Relaxed structures: I41/a ZrGeO4(001) on Pm-3m Ca3SnO(100)

2 cells of ZrGeO4(001) on 2 of Ca3SnO(100), with [100] along [001]; the film is strained by −1.2% and −1.2% in the plane and +1.2% along its normal. The learned potential PET-MAD placed the film on the substrate, for up to three pairs of terminations. DFT then relaxed up to 6 Å on each side of the interface, with the rest of the substrate held and the rest of the film rigid, and the same atoms of each slab alone.

The interface (30 Ca, 14 Ge, 66 O, 10 Sn and 14 Zr atoms), relaxed in r2SCAN+rVV10:
134
Lattice="0 4.8088 0 -9.6175 0 0 0 0 57.6" pbc="T T F"
O -2.347 2.407 6.984
Ca -0.239 2.405 7.034
Ca -2.869 4.805 6.999
Sn -0.009 0.001 9.113
Ca -6.953 2.404 9.216
Ca -2.686 2.403 9.27
Sn -4.825 0 9.447
Ca -0.005 2.406 11.549
Ca -7.229 0.001 11.636
O -7.233 2.403 11.624
Ca -2.39 0.001 11.675
O -2.388 2.403 11.701
Ca -4.811 2.406 11.764
Sn -4.809 0 14.061
Sn 0 0 14.061
Ca -7.213 2.404 14.061
Ca -2.404 2.404 14.061
Ca -7.213 0 16.466
Ca -2.404 0 16.466
O -7.213 2.404 16.466
Ca -4.809 2.404 16.466
O -2.404 2.404 16.466
Ca 0 2.404 16.466
Sn -4.809 0 18.87
Sn 0 0 18.87
Ca -7.213 2.404 18.87
Ca -2.404 2.404 18.87
Ca -7.213 0 21.275
Ca -2.404 0 21.275
O -7.213 2.404 21.275
Ca -4.809 2.404 21.275
O -2.404 2.404 21.275
Ca 0 2.404 21.275
Sn -4.809 0 23.679
Sn 0 0 23.679
Ca -7.213 2.404 23.679
Ca -2.404 2.404 23.679
O -7.207 2.397 26.049
Ca -0.017 2.398 25.992
Ca -7.19 4.802 26.041
O -2.41 2.395 26.121
Ca -2.423 4.8 26.132
Ca -4.792 2.391 26.183
Sn -9.594 4.806 28.306
Ca -7.41 2.402 28.371
Ca -2.147 2.401 28.561
Sn -4.872 4.756 28.562
Ca -7.54 0.002 30.795
Ca -4.933 2.26 30.913
O -7.239 2.351 31.374
O -5.679 0.423 32.115
O -8.671 4.023 32.647
O -1.856 1.044 32.733
O -3.715 3.294 32.673
Ge -7.697 2.59 33.076
Ge -2.721 2.252 33.648
Zr -5.028 4.572 33.733
Zr -0.439 0.057 33.753
O -8.771 1.613 34.134
O -6.345 3.055 34.148
O -1.485 3.187 34.498
O -3.929 1.368 34.599
O -6.222 0.672 35.406
O -8.841 3.955 35.446
O -1.436 0.794 35.533
O -3.946 3.755 35.526
Zr -5.11 2.219 36.321
Zr -0.284 2.367 36.318
Ge -7.511 4.703 36.299
Ge -2.713 4.694 36.364
O -8.331 1.21 37.142
O -6.678 3.397 37.137
O -3.554 1.156 37.241
O -1.846 3.424 37.221
O -5.929 1.169 38.119
O -1.12 1.169 38.119
O -9.084 3.424 38.119
O -4.275 3.424 38.119
Zr -7.508 2.296 38.994
Zr -2.699 2.296 38.994
Ge -5.104 4.7 39.005
Ge -0.295 4.7 39.005
O -8.629 0.727 39.879
O -3.82 0.727 39.879
O -6.386 3.862 39.878
O -1.577 3.862 39.878
O -6.385 1.458 40.786
O -1.576 1.458 40.786
O -8.63 3.132 40.785
O -3.822 3.132 40.785
Ge -5.103 2.295 41.661
Ge -0.294 2.295 41.661
Zr -7.507 4.699 41.671
Zr -2.699 4.699 41.671
O -9.083 1.019 42.546
O -4.274 1.019 42.546
O -5.93 3.573 42.546
O -1.121 3.573 42.546
O -6.679 1.019 43.457
O -1.87 1.019 43.457
O -8.333 3.574 43.458
O -3.524 3.574 43.458
Ge -7.508 2.295 44.344
Ge -2.699 2.295 44.344
Zr -5.104 4.7 44.333
Zr -0.295 4.7 44.333
O -8.79 1.458 45.216
O -3.982 1.458 45.216
O -6.224 3.132 45.217
O -1.415 3.132 45.217
O -6.22 0.729 46.139
O -1.412 0.729 46.139
O -8.795 3.861 46.14
O -3.986 3.861 46.14
Zr -5.104 2.293 47.012
Zr -0.295 2.293 47.012
Ge -7.507 4.699 47.004
Ge -2.699 4.699 47.004
O -8.345 1.191 47.844
O -3.536 1.191 47.844
O -6.67 3.398 47.843
O -1.862 3.398 47.843
O -5.978 1.116 48.87
O -1.169 1.116 48.87
O -9.037 3.474 48.871
O -4.228 3.474 48.871
Zr -7.508 2.294 49.598
Zr -2.699 2.294 49.598
Ge -5.105 4.698 49.826
Ge -0.296 4.698 49.826
O -8.693 0.926 50.58
O -3.884 0.926 50.58
O -6.325 3.663 50.579
O -1.517 3.663 50.579

The strained slab of I41/a ZrGeO4(001) alone (14 Ge, 56 O and 14 Zr atoms), relaxed in r2SCAN+rVV10:
84
Lattice="0 4.8088 0 -9.6175 0 0 0 0 32" pbc="T T F"
O -6.468 1.05 7.087
O -1.659 1.05 7.087
O -8.532 3.495 7.086
O -3.723 3.496 7.086
Ge -7.5 2.273 7.838
Ge -2.691 2.273 7.838
Zr -5.095 4.677 8.056
Zr -0.287 4.677 8.056
O -8.723 1.398 8.798
O -3.914 1.398 8.798
O -6.277 3.148 8.798
O -1.468 3.148 8.798
O -6.197 0.705 9.819
O -1.388 0.705 9.819
O -8.803 3.84 9.819
O -3.994 3.84 9.819
Zr -5.096 2.273 10.654
Zr -0.287 2.273 10.654
Ge -7.5 4.677 10.655
Ge -2.691 4.677 10.655
O -8.333 1.157 11.524
O -3.524 1.157 11.524
O -6.667 3.39 11.525
O -1.858 3.389 11.525
O -5.922 1.146 12.451
O -1.114 1.146 12.451
O -9.077 3.4 12.451
O -4.268 3.4 12.451
Zr -7.501 2.272 13.326
Zr -2.693 2.272 13.326
Ge -5.097 4.676 13.337
Ge -0.288 4.676 13.337
O -8.622 0.704 14.211
O -3.813 0.704 14.211
O -6.38 3.839 14.21
O -1.571 3.839 14.21
O -6.379 1.435 15.118
O -1.57 1.435 15.118
O -8.624 3.108 15.118
O -3.815 3.108 15.118
Ge -5.097 2.271 15.993
Ge -0.288 2.271 15.993
Zr -7.501 4.676 16.003
Zr -2.692 4.676 16.003
O -9.076 0.995 16.879
O -4.267 0.995 16.879
O -5.923 3.55 16.878
O -1.115 3.55 16.878
O -6.673 0.996 17.79
O -1.864 0.996 17.79
O -8.327 3.55 17.79
O -3.518 3.55 17.79
Ge -7.502 2.272 18.676
Ge -2.693 2.272 18.676
Zr -5.097 4.676 18.665
Zr -0.288 4.676 18.665
O -8.784 1.435 19.549
O -3.975 1.435 19.549
O -6.218 3.108 19.55
O -1.409 3.108 19.55
O -6.214 0.705 20.472
O -1.405 0.705 20.472
O -8.788 3.838 20.472
O -3.979 3.838 20.472
Zr -5.097 2.27 21.345
Zr -0.289 2.27 21.345
Ge -7.501 4.675 21.337
Ge -2.692 4.675 21.337
O -8.338 1.167 22.176
O -3.529 1.167 22.176
O -6.664 3.375 22.175
O -1.855 3.375 22.175
O -5.971 1.093 23.202
O -1.163 1.093 23.202
O -9.03 3.451 23.203
O -4.221 3.451 23.203
Zr -7.501 2.27 23.931
Zr -2.693 2.27 23.931
Ge -5.098 4.675 24.159
Ge -0.289 4.675 24.159
O -8.686 0.903 24.912
O -3.877 0.903 24.912
O -6.319 3.64 24.912
O -1.51 3.64 24.912
